Relaxed point defects in CdMgPtO4 (P1)

Each is one defect in a periodic cell, named by the atoms that it adds and removes. Nearby atoms may have rearranged, and its site needn't be the most stable one. Unless it was free, the lattice is the bulk crystal's, which may come from another functional.

Pt in place of one O atom (Cd16Mg16O63Pt17, charge -1, atomic moments summing to 0.9 μB), loosely relaxed in r2SCAN:
112
Lattice="-6.1953 -6.0535 -8.7494 0.0071 -12.395 0.0032 -6.4021 6.0606 8.7605" pbc="T T T"
O -6.49 -16.867 -6.664
O -6.438 -10.649 -6.66
Mg -7.771 -15.275 -6.411
Mg -7.741 -12.205 -6.383
Mg -7.827 -9.093 -6.405
Mg -7.854 -6.037 -6.414
O -6.442 -13.749 -6.323
O -6.555 -7.563 -6.328
Cd -4.64 -10.761 -5.465
Cd -4.775 -4.582 -5.42
O -7.943 -8.922 -4.363
O -7.836 -15.079 -4.348
Pt -9.398 -13.782 -4.266
Pt -3.092 -13.823 -4.279
Mg -6.259 -13.745 -4.314
O -7.883 -12.437 -4.297
Mg -6.312 -7.605 -4.341
Pt -3.16 -7.639 -4.321
O -7.95 -6.284 -4.337
O -4.688 -6.289 -4.163
O -4.648 -15.156 -4.093
O -4.602 -12.473 -4.144
O -4.699 -8.99 -4.149
Cd -7.962 -4.467 -3.223
Cd -7.918 -10.638 -3.098
O -9.787 -7.666 -2.267
O -6.015 -7.67 -2.29
O -3.363 -7.641 -2.276
O -9.746 -13.883 -2.244
O -3.351 -13.865 -2.209
O -6.008 -13.837 -2.217
Mg -4.754 -6.109 -2.151
Mg -4.706 -12.282 -2.115
Pt -4.692 -9.181 -2.109
Pt -4.726 -2.975 -2.101
O -9.809 -10.77 -1.992
O -6.027 -10.707 -1.954
O -9.755 -4.525 -1.976
O -6.099 -4.481 -1.977
O -3.351 -10.726 -1.934
O -3.406 -4.525 -1.933
Cd -7.88 -7.657 -1.318
Cd -7.85 -1.584 -1.178
Cd -1.567 -7.724 -1.078
Cd -1.534 -1.516 -1.024
O -11.221 -12.161 -0.083
O -8.05 -9.693 -0.087
O -11.13 -9.465 -0.093
O -4.517 -9.313 -0.1
O -11.095 -5.878 -0.075
O -4.733 -5.824 -0.057
O -11.144 -3.233 -0.086
O -4.685 -12.049 -0.011
Pt -9.618 -10.911 0.03
O -4.744 -3.236 -0.048
Pt -6.387 -10.892 0.062
Pt -0.1 -10.803 0.085
Pt -3.148 -10.747 0.105
O -7.947 -5.839 0.089
Pt -9.514 -4.58 0.05
Pt -6.351 -4.578 0.072
Pt -3.177 -4.566 0.099
Pt -0.07 -4.59 0.087
O -8.226 0.088 0.134
O -1.615 -12.117 0.225
O -1.59 -9.448 0.233
O -1.634 -5.881 0.191
O -7.942 -3.311 0.172
O -1.605 -3.282 0.235
Pt -6.894 -8.238 1.06
Cd -11.096 -7.626 1.332
Cd -11.183 -1.432 1.383
Cd -4.864 -1.374 1.367
Cd -4.695 -7.37 1.626
O -9.303 -4.676 2.043
O -9.479 1.361 2.03
O -2.984 -10.767 2.111
O -6.578 -4.667 2.075
O -2.974 -4.618 2.095
O -6.726 1.409 2.087
Mg -7.987 -6.189 2.232
Mg -8.02 -0.156 2.209
Mg -7.945 -3.119 2.296
O -6.659 -1.613 2.348
O -9.373 -1.653 2.443
Mg -8.228 -9.64 2.53
O -9.296 -7.839 2.491
O -2.871 -7.665 2.514
O -3.036 -1.515 2.451
Cd -4.855 1.503 3.168
Cd -4.77 -4.669 3.276
O -7.932 -6.475 4.266
O -8.024 -2.901 4.331
O -8.06 -0.239 4.304
O -7.943 -9.11 4.384
Mg -6.457 -1.534 4.359
Pt -3.293 -1.54 4.445
Mg -6.396 -7.783 4.484
O -4.813 -6.448 4.534
O -4.842 -0.203 4.533
O -4.771 -9.115 4.601
O -4.847 -2.902 4.607
Cd -8.067 -4.679 5.463
Cd -8.064 1.482 5.546
O -6.208 -7.82 6.497
O -6.218 -1.601 6.479
Mg -4.924 -0.039 6.55
Mg -4.929 -6.265 6.565
Pt -4.924 -3.143 6.609
Pt -4.898 3.057 6.611
O -6.275 -4.666 6.782
O -6.253 1.536 6.792

Pt in place of one O atom (Cd16Mg16O63Pt17, charge -3, atomic moments summing to 0.8 μB), loosely relaxed in r2SCAN:
112
Lattice="-6.1953 -6.0535 -8.7494 0.0071 -12.395 0.0032 -6.4021 6.0606 8.7605" pbc="T T T"
Pt -6.25 -10.605 -8.663
O -6.534 -16.831 -6.684
O -6.444 -10.587 -6.655
Mg -7.794 -15.211 -6.421
O -6.416 -13.708 -6.353
Mg -7.724 -12.165 -6.41
Mg -7.811 -9 -6.389
Mg -7.881 -5.988 -6.393
O -6.526 -7.48 -6.278
Cd -4.673 -10.691 -5.435
Cd -4.846 -4.601 -5.399
O -7.82 -15.063 -4.356
Pt -9.375 -13.762 -4.298
Mg -6.232 -13.724 -4.347
O -7.867 -12.399 -4.324
O -7.937 -8.88 -4.337
Pt -3.19 -7.672 -4.255
Mg -6.345 -7.539 -4.271
O -7.952 -6.208 -4.314
O -4.665 -15.143 -4.183
O -4.535 -12.471 -4.207
Pt -9.472 -7.542 -4.249
O -4.777 -8.971 -4.065
O -4.692 -6.28 -4.098
Cd -7.952 -10.621 -3.091
Cd -7.909 -4.417 -3.12
O -3.245 -13.737 -2.377
O -9.703 -13.901 -2.28
O -5.975 -13.76 -2.25
Mg -4.673 -12.214 -2.166
O -9.719 -7.732 -2.205
O -6.067 -7.586 -2.176
O -3.386 -7.556 -2.215
Mg -4.745 -5.993 -2.105
Pt -4.615 -2.84 -2.148
O -9.844 -10.834 -1.987
O -6.041 -10.648 -1.963
Pt -4.723 -9.084 -2.038
O -9.759 -4.581 -1.962
O -3.281 -4.382 -1.98
O -6.005 -4.311 -1.963
O -3.365 -10.623 -1.919
Cd -7.765 -1.618 -1.111
Cd -1.529 -1.462 -1.07
Cd -1.572 -7.657 -1.043
Cd -7.769 -7.931 -0.934
O -4.155 -2.725 -0.203
O -11.408 -12.234 -0.147
O -4.683 -12.015 -0.053
O -11.147 -9.501 -0.099
O -4.335 -9.009 -0.053
O -11.224 -5.936 -0.095
O -4.625 -5.598 -0.1
O -11.087 -3.221 -0.112
Pt -6.456 -11.039 0.012
Pt -6.346 -4.55 0.041
Pt -9.745 -11.088 0.051
Pt -0.166 -10.791 0.063
Pt -3.19 -10.658 0.127
O -8.158 -9.921 0.103
Pt -9.598 -4.718 0.073
Pt -3.069 -4.374 0.058
O -1.715 -12.074 0.209
O -1.625 -5.832 0.213
O -8.038 -3.458 0.165
O -1.604 -9.389 0.25
O -8.595 -6.388 0.252
O -1.47 -3.146 0.267
O -8.797 -0.394 0.286
Pt -5.943 -8.755 1.285
Cd -11.045 -7.636 1.293
Cd -11.154 -1.44 1.354
Cd -4.924 -1.361 1.36
Cd -4.703 -6.694 1.776
O -6.799 1.146 2.011
O -9.572 1.242 2.05
O -3.013 -10.718 2.125
Mg -8.04 -6.295 2.137
O -9.362 -4.767 2.07
O -6.594 -4.848 2.057
O -2.99 -4.511 2.078
Mg -8.222 -9.72 2.245
Mg -8.13 -0.324 2.209
Mg -7.981 -3.252 2.298
O -9.229 -7.969 2.378
O -6.683 -1.757 2.385
O -2.887 -7.595 2.48
O -9.444 -1.822 2.546
O -3.071 -1.439 2.499
Cd -4.924 1.507 3.127
Cd -4.82 -4.449 3.285
O -7.911 -9.178 4.179
O -7.881 -6.542 4.168
O -8.078 -0.304 4.315
Mg -6.343 -7.857 4.364
Pt -9.446 -7.809 4.357
O -4.798 -6.411 4.439
O -8.062 -2.961 4.381
Mg -6.483 -1.56 4.384
O -4.719 -9.134 4.579
O -4.833 -2.836 4.649
O -4.864 -0.181 4.552
Cd -8.107 -4.794 5.434
Cd -7.993 1.494 5.446
O -6.207 -7.865 6.394
Mg -4.954 -6.304 6.502
O -6.215 -1.62 6.496
Pt -4.918 -3.159 6.63
Mg -4.899 -0.084 6.573
Pt -4.86 3.041 6.588
O -6.317 -4.677 6.759
O -6.241 1.535 6.788

Pt in place of one Mg atom (Cd16Mg15O64Pt17, charge +2), loosely relaxed in r2SCAN:
112
Lattice="-6.1953 -6.0535 -8.7494 0.0071 -12.395 0.0032 -6.4021 6.0606 8.7605" pbc="T T T"
O -6.463 -16.898 -6.678
O -6.458 -10.71 -6.678
Mg -7.822 -15.326 -6.43
O -6.524 -13.806 -6.359
Mg -7.82 -12.269 -6.435
Mg -7.826 -9.135 -6.436
O -6.553 -7.602 -6.383
Mg -7.835 -6.069 -6.433
Cd -4.665 -10.762 -5.479
Cd -4.719 -4.587 -5.446
O -7.911 -15.133 -4.395
O -7.928 -12.497 -4.374
O -7.913 -8.933 -4.394
Mg -6.328 -7.603 -4.364
O -7.939 -6.293 -4.373
Mg -6.328 -13.806 -4.343
Pt -3.153 -13.811 -4.288
Pt -3.152 -7.625 -4.316
O -4.672 -12.502 -4.178
O -4.699 -6.302 -4.186
O -4.69 -15.181 -4.118
O -4.697 -8.99 -4.121
Cd -7.975 -10.697 -3.245
Cd -7.965 -4.493 -3.225
O -3.391 -13.889 -2.263
O -3.408 -7.7 -2.261
O -9.715 -13.882 -2.238
O -6.059 -13.876 -2.239
Mg -4.774 -12.319 -2.168
O -9.725 -7.689 -2.243
O -6.061 -7.682 -2.249
Mg -4.774 -6.119 -2.182
Pt -4.761 -9.209 -2.124
Pt -4.764 -3.011 -2.12
O -3.432 -10.755 -1.951
O -6.129 -10.726 -1.956
O -3.427 -4.552 -1.963
O -6.121 -4.52 -1.97
O -9.735 -10.751 -1.933
O -9.739 -4.549 -1.948
Cd -7.861 -7.682 -1.173
Cd -1.557 -7.76 -1.12
Cd -7.858 -1.567 -1.12
Cd -1.555 -1.548 -1.066
O -4.781 -9.479 -0.056
O -11.077 -5.899 -0.053
O -4.783 -5.906 -0.058
O -11.08 -3.292 -0.057
O -4.778 -3.295 -0.063
O -11.075 -12.09 -0.045
O -4.789 -12.09 -0.047
O -11.087 -9.482 -0.049
Pt -9.519 -10.816 0.071
Pt -6.35 -10.809 0.066
Pt -3.202 -10.808 0.081
Pt -0.071 -10.809 0.076
O -1.636 -5.909 0.147
Pt -9.501 -4.614 0.081
Pt -6.361 -4.612 0.079
Pt -3.198 -4.622 0.075
Pt -0.067 -4.619 0.075
O -7.937 -12.087 0.152
O -1.644 -12.092 0.157
O -7.936 -9.487 0.222
O -1.64 -9.523 0.188
O -7.934 -5.905 0.17
O -7.937 -3.327 0.192
O -1.64 -3.334 0.185
Cd -11.186 -7.625 1.33
Cd -4.808 -7.63 1.338
Cd -11.166 -1.462 1.378
Cd -4.835 -1.465 1.375
O -9.278 -10.822 2.089
O -6.594 -10.79 2.093
O -2.99 -10.835 2.067
O -9.291 -4.652 2.075
O -6.548 -4.661 2.08
O -2.977 -4.652 2.061
Pt -7.947 -9.279 2.278
Mg -7.926 -6.143 2.333
Mg -7.926 -3.072 2.306
Mg -7.94 -0.062 2.302
O -9.292 -7.764 2.446
O -6.649 -7.758 2.395
O -9.335 -1.536 2.438
O -6.639 -1.538 2.358
O -3.029 -7.741 2.457
O -3.024 -1.544 2.451
Cd -4.734 -4.696 3.277
Cd -4.708 1.484 3.325
O -7.985 -9.089 4.278
O -8.012 -2.881 4.334
O -8.041 -0.232 4.344
Mg -6.395 -7.7 4.45
O -8.026 -6.438 4.373
Mg -6.431 -1.551 4.388
Pt -3.254 -7.76 4.458
Pt -3.261 -1.564 4.451
O -4.819 -9.113 4.635
O -4.803 -6.425 4.566
O -4.809 -2.928 4.637
O -4.819 -0.242 4.565
Cd -8.068 -4.622 5.526
Cd -8.059 1.514 5.546
O -6.193 -7.829 6.509
O -6.18 -1.627 6.501
Mg -4.891 -6.262 6.577
Pt -4.879 -3.152 6.632
Mg -4.892 -0.06 6.572
Pt -4.876 3.046 6.635
O -6.234 -4.668 6.786
O -6.237 1.536 6.78

Pt in place of one Mg atom (Cd16Mg15O64Pt17, charge +1, atomic moments summing to 0.9 μB), loosely relaxed in r2SCAN:
112
Lattice="-6.1953 -6.0535 -8.7494 0.0071 -12.395 0.0032 -6.4021 6.0606 8.7605" pbc="T T T"
O -6.468 -16.89 -6.672
O -6.459 -10.705 -6.673
Mg -7.82 -15.313 -6.42
Mg -7.821 -12.263 -6.419
Mg -7.826 -9.129 -6.423
O -6.55 -7.602 -6.361
Mg -7.834 -6.068 -6.424
O -6.521 -13.793 -6.333
Cd -4.663 -10.766 -5.479
Cd -4.719 -4.586 -5.451
O -7.912 -15.128 -4.381
O -7.933 -12.484 -4.353
O -7.915 -8.939 -4.378
O -7.938 -6.29 -4.36
Mg -6.329 -13.797 -4.325
Pt -3.151 -13.813 -4.295
Mg -6.329 -7.605 -4.35
Pt -3.152 -7.623 -4.331
O -4.667 -12.498 -4.168
O -4.697 -6.299 -4.184
O -4.692 -15.18 -4.121
O -4.696 -8.989 -4.131
Cd -7.969 -10.691 -3.196
Cd -7.964 -4.49 -3.208
O -3.38 -13.893 -2.271
O -3.394 -7.69 -2.277
O -9.723 -13.885 -2.229
O -6.053 -13.878 -2.229
Mg -4.754 -12.32 -2.153
O -9.731 -7.693 -2.238
O -6.055 -7.687 -2.242
Mg -4.769 -6.122 -2.176
Pt -4.738 -9.207 -2.128
Pt -4.754 -3.011 -2.12
O -3.404 -10.751 -1.954
O -6.097 -10.727 -1.952
O -3.416 -4.554 -1.96
O -6.11 -4.52 -1.969
O -9.762 -10.753 -1.929
O -9.749 -4.551 -1.948
Cd -1.556 -7.754 -1.115
Cd -7.859 -7.715 -1.149
Cd -7.859 -1.546 -1.096
Cd -1.557 -1.542 -1.057
O -11.134 -12.108 -0.053
O -4.71 -12.113 -0.055
O -11.142 -9.454 -0.064
O -4.712 -9.452 -0.071
O -11.094 -5.905 -0.053
O -4.765 -5.91 -0.056
O -11.098 -3.286 -0.062
O -4.757 -3.287 -0.066
O -7.96 -12.088 0.142
Pt -9.555 -10.819 0.075
Pt -6.322 -10.821 0.067
Pt -3.177 -10.802 0.08
Pt -0.085 -10.803 0.079
Pt -9.511 -4.619 0.079
Pt -6.355 -4.616 0.078
Pt -3.191 -4.621 0.08
Pt -0.072 -4.618 0.079
O -1.638 -12.106 0.177
O -7.955 -9.492 0.227
O -1.633 -9.493 0.206
O -7.942 -5.914 0.158
O -1.635 -5.917 0.163
O -7.941 -3.333 0.181
O -1.638 -3.326 0.196
Cd -11.199 -7.638 1.322
Cd -4.798 -7.647 1.322
Cd -11.179 -1.457 1.365
Cd -4.823 -1.455 1.355
O -9.287 -10.826 2.09
O -6.593 -10.794 2.09
O -2.98 -10.827 2.072
O -9.292 -4.658 2.072
O -6.55 -4.667 2.079
O -2.976 -4.646 2.067
Pt -7.951 -9.287 2.268
Mg -7.927 -6.154 2.312
Mg -7.926 -3.074 2.287
O -6.632 -1.541 2.342
Mg -7.943 -0.064 2.268
O -9.3 -7.769 2.437
O -6.644 -7.764 2.384
O -9.342 -1.54 2.422
O -3.03 -7.73 2.471
O -3.023 -1.542 2.461
Cd -4.737 -4.7 3.276
Cd -4.714 1.483 3.309
O -7.988 -9.093 4.278
O -8.012 -2.878 4.313
O -8.041 -0.23 4.32
Mg -6.396 -7.707 4.438
O -8.025 -6.442 4.356
Mg -6.429 -1.548 4.37
Pt -3.257 -7.754 4.469
Pt -3.261 -1.566 4.457
O -4.816 -9.116 4.63
O -4.811 -6.425 4.571
O -4.809 -2.928 4.626
O -4.818 -0.238 4.564
Cd -8.066 -4.622 5.5
Cd -8.059 1.509 5.531
O -6.207 -7.837 6.496
O -6.194 -1.62 6.481
Mg -4.909 -6.265 6.587
Pt -4.897 -3.151 6.627
Mg -4.898 -0.064 6.573
Pt -4.885 3.044 6.632
O -6.258 -4.666 6.785
O -6.248 1.531 6.782

Pt in place of one Cd atom (Cd15Mg16O64Pt17, charge +2), loosely relaxed in r2SCAN:
112
Lattice="-6.1953 -6.0535 -8.7494 0.0071 -12.395 0.0032 -6.4021 6.0606 8.7605" pbc="T T T"
O -6.218 -16.775 -6.726
O -6.449 -10.679 -6.671
Mg -7.861 -15.261 -6.442
O -6.55 -13.793 -6.382
Mg -7.821 -12.245 -6.431
Mg -7.829 -9.135 -6.442
O -6.526 -7.551 -6.322
Pt -4.75 -4.897 -5.61
Cd -4.649 -10.79 -5.474
O -7.913 -15.144 -4.414
Mg -6.317 -13.82 -4.357
O -7.927 -12.509 -4.376
O -7.952 -8.977 -4.405
O -7.931 -6.296 -4.373
Pt -3.163 -13.854 -4.307
Mg -6.43 -7.703 -4.326
Pt -3.121 -7.606 -4.334
O -4.697 -12.507 -4.18
O -4.398 -6.075 -4.183
O -4.676 -15.226 -4.1
O -4.704 -8.935 -4.135
Cd -7.956 -10.73 -3.225
Cd -7.965 -4.488 -3.215
O -9.711 -7.699 -2.252
O -3.39 -7.669 -2.272
O -6.044 -7.623 -2.301
O -9.704 -13.89 -2.249
O -6.067 -13.884 -2.248
O -3.409 -13.887 -2.249
Mg -4.788 -12.315 -2.17
Pt -4.758 -9.182 -2.127
Mg -4.75 -6.093 -2.087
Pt -4.76 -3.013 -2.118
O -6.124 -10.691 -1.958
O -9.737 -4.552 -1.95
O -6.114 -4.532 -1.97
O -9.72 -10.75 -1.935
O -3.452 -10.736 -1.935
O -3.415 -4.544 -1.933
Cd -7.838 -7.741 -1.122
Cd -1.536 -7.73 -1.096
Cd -7.857 -1.557 -1.116
Cd -1.56 -1.562 -1.128
O -11.092 -12.108 -0.081
O -11.091 -9.476 -0.08
O -4.786 -9.475 -0.058
O -11.085 -5.893 -0.055
O -11.079 -3.277 -0.059
O -4.79 -12.073 -0.034
Pt -0.045 -10.808 0.04
O -4.772 -5.893 -0.027
O -4.785 -3.292 -0.046
Pt -9.543 -10.811 0.075
Pt -6.384 -10.792 0.089
Pt -3.195 -10.801 0.088
O -7.942 -5.901 0.146
Pt -9.505 -4.611 0.077
Pt -6.366 -4.61 0.086
Pt -3.194 -4.602 0.095
Pt -0.061 -4.605 0.076
O -7.967 -12.088 0.181
O -1.621 -12.094 0.177
O -7.978 -9.512 0.208
O -1.617 -9.519 0.192
O -1.632 -5.889 0.159
O -7.939 -3.324 0.183
O -1.632 -3.309 0.197
Cd -4.853 -1.456 1.345
Cd -11.156 -7.607 1.387
Cd -4.861 -7.614 1.395
Cd -11.155 -1.456 1.365
O -9.523 -10.792 2.084
O -6.638 -10.839 2.089
O -2.92 -10.832 2.083
O -6.572 -4.657 2.082
O -9.288 -4.638 2.07
O -2.975 -4.639 2.078
Mg -7.935 -9.231 2.32
Mg -7.945 -6.209 2.311
Mg -7.918 -3.095 2.297
Mg -7.879 -0.065 2.297
Mg -1.709 -0.064 2.32
O -6.655 -7.735 2.383
O -3.036 -7.718 2.449
O -6.629 -1.586 2.38
O -3.04 -1.562 2.443
O -9.309 -1.535 2.44
O -9.338 -7.753 2.453
Cd -4.769 1.489 3.248
Cd -4.756 -4.726 3.255
O -8.023 -9.091 4.339
O -8.005 -0.238 4.346
Mg -6.434 -7.746 4.4
O -8.07 -6.447 4.371
O -8.063 -2.878 4.366
Pt -3.27 -1.57 4.446
Mg -6.405 -1.548 4.385
Pt -3.254 -7.766 4.45
O -4.805 -9.129 4.624
O -4.795 -6.437 4.562
O -4.81 -2.933 4.621
O -4.799 -0.228 4.553
Cd -8.104 -4.665 5.524
Cd -8.068 1.559 5.526
O -6.176 -7.822 6.498
O -6.176 -1.633 6.484
Mg -4.885 -6.272 6.555
Pt -4.871 -3.151 6.615
Mg -4.886 -0.056 6.568
Pt -4.873 3.044 6.624
O -6.253 -4.663 6.768
O -6.235 1.533 6.784

Pt in place of one Cd atom (Cd15Mg16O64Pt17, charge +1, atomic moments summing to 0.9 μB), loosely relaxed in r2SCAN:
112
Lattice="-6.1953 -6.0535 -8.7494 0.0071 -12.395 0.0032 -6.4021 6.0606 8.7605" pbc="T T T"
O -6.296 -16.779 -6.745
O -6.447 -10.674 -6.673
Mg -7.854 -15.263 -6.449
O -6.551 -13.781 -6.394
Mg -7.819 -12.243 -6.433
Mg -7.823 -9.13 -6.442
O -6.528 -7.556 -6.334
Pt -4.835 -4.959 -5.642
Cd -4.642 -10.781 -5.479
O -7.908 -15.141 -4.422
Mg -6.313 -13.821 -4.365
O -7.927 -12.504 -4.381
O -7.928 -8.965 -4.402
O -7.912 -6.284 -4.38
Pt -3.17 -13.834 -4.3
Mg -6.397 -7.684 -4.333
Pt -3.09 -7.629 -4.309
O -4.708 -12.488 -4.178
O -4.404 -6.127 -4.195
O -4.701 -15.195 -4.098
O -4.691 -8.942 -4.125
Cd -7.96 -10.726 -3.23
Cd -7.957 -4.477 -3.218
O -9.704 -13.888 -2.251
O -3.387 -7.674 -2.252
O -6.045 -7.619 -2.293
O -6.08 -13.869 -2.242
O -3.42 -13.867 -2.243
Mg -4.801 -12.304 -2.173
O -9.697 -7.693 -2.249
Pt -4.761 -9.18 -2.119
Mg -4.741 -6.083 -2.117
Pt -4.77 -2.995 -2.119
O -6.136 -10.683 -1.95
O -9.733 -4.549 -1.954
O -6.113 -4.525 -1.972
O -9.713 -10.747 -1.926
O -3.457 -10.735 -1.935
O -3.42 -4.528 -1.936
Cd -7.831 -7.757 -1.108
Cd -1.526 -7.725 -1.098
Cd -7.864 -1.552 -1.105
Cd -1.564 -1.561 -1.141
O -11.105 -12.109 -0.095
O -11.101 -9.476 -0.08
O -4.801 -9.473 -0.05
O -11.083 -5.89 -0.055
O -11.073 -3.272 -0.058
O -4.802 -12.074 -0.034
Pt -0.063 -10.805 0.02
O -4.766 -5.893 -0.039
O -4.784 -3.292 -0.035
Pt -9.556 -10.82 0.096
Pt -6.395 -10.796 0.101
Pt -3.214 -10.8 0.088
O -7.938 -5.904 0.142
Pt -9.5 -4.611 0.077
Pt -6.36 -4.613 0.082
Pt -3.194 -4.597 0.09
Pt -0.058 -4.598 0.075
O -7.975 -12.093 0.194
O -1.641 -12.092 0.159
O -7.991 -9.52 0.23
O -1.636 -9.517 0.179
O -1.628 -5.883 0.153
O -7.934 -3.326 0.185
O -1.631 -3.302 0.194
Cd -4.848 -1.452 1.349
Cd -11.152 -7.618 1.39
Cd -4.864 -7.608 1.396
Cd -11.136 -1.424 1.383
O -9.505 -10.863 2.121
O -6.644 -10.846 2.1
O -2.938 -10.829 2.08
O -6.563 -4.667 2.077
O -9.281 -4.645 2.066
O -2.972 -4.633 2.077
Mg -7.964 -9.247 2.341
Mg -7.941 -6.217 2.313
Mg -7.91 -3.103 2.305
Mg -7.906 -0.065 2.316
Mg -1.696 -0.049 2.307
O -6.661 -7.754 2.371
O -3.034 -7.716 2.441
O -6.626 -1.579 2.375
O -3.031 -1.553 2.442
O -9.339 -7.744 2.456
O -9.296 -1.566 2.453
Cd -4.779 1.488 3.249
Cd -4.754 -4.726 3.259
O -8.023 -9.082 4.356
Pt -3.254 -7.765 4.445
Mg -6.436 -7.746 4.394
O -8.047 -6.443 4.369
O -8.014 -2.909 4.356
Mg -6.393 -1.562 4.384
Pt -3.252 -1.561 4.446
O -7.98 -0.257 4.369
O -4.807 -9.13 4.623
O -4.801 -6.438 4.559
O -4.784 -2.93 4.621
O -4.789 -0.23 4.554
Cd -8.1 -4.672 5.525
Cd -8.083 1.555 5.512
O -6.173 -7.822 6.498
O -6.165 -1.631 6.486
Mg -4.88 -6.267 6.55
Pt -4.861 -3.15 6.617
Mg -4.882 -0.055 6.567
Pt -4.872 3.046 6.623
O -6.235 -4.665 6.745
O -6.236 1.535 6.782
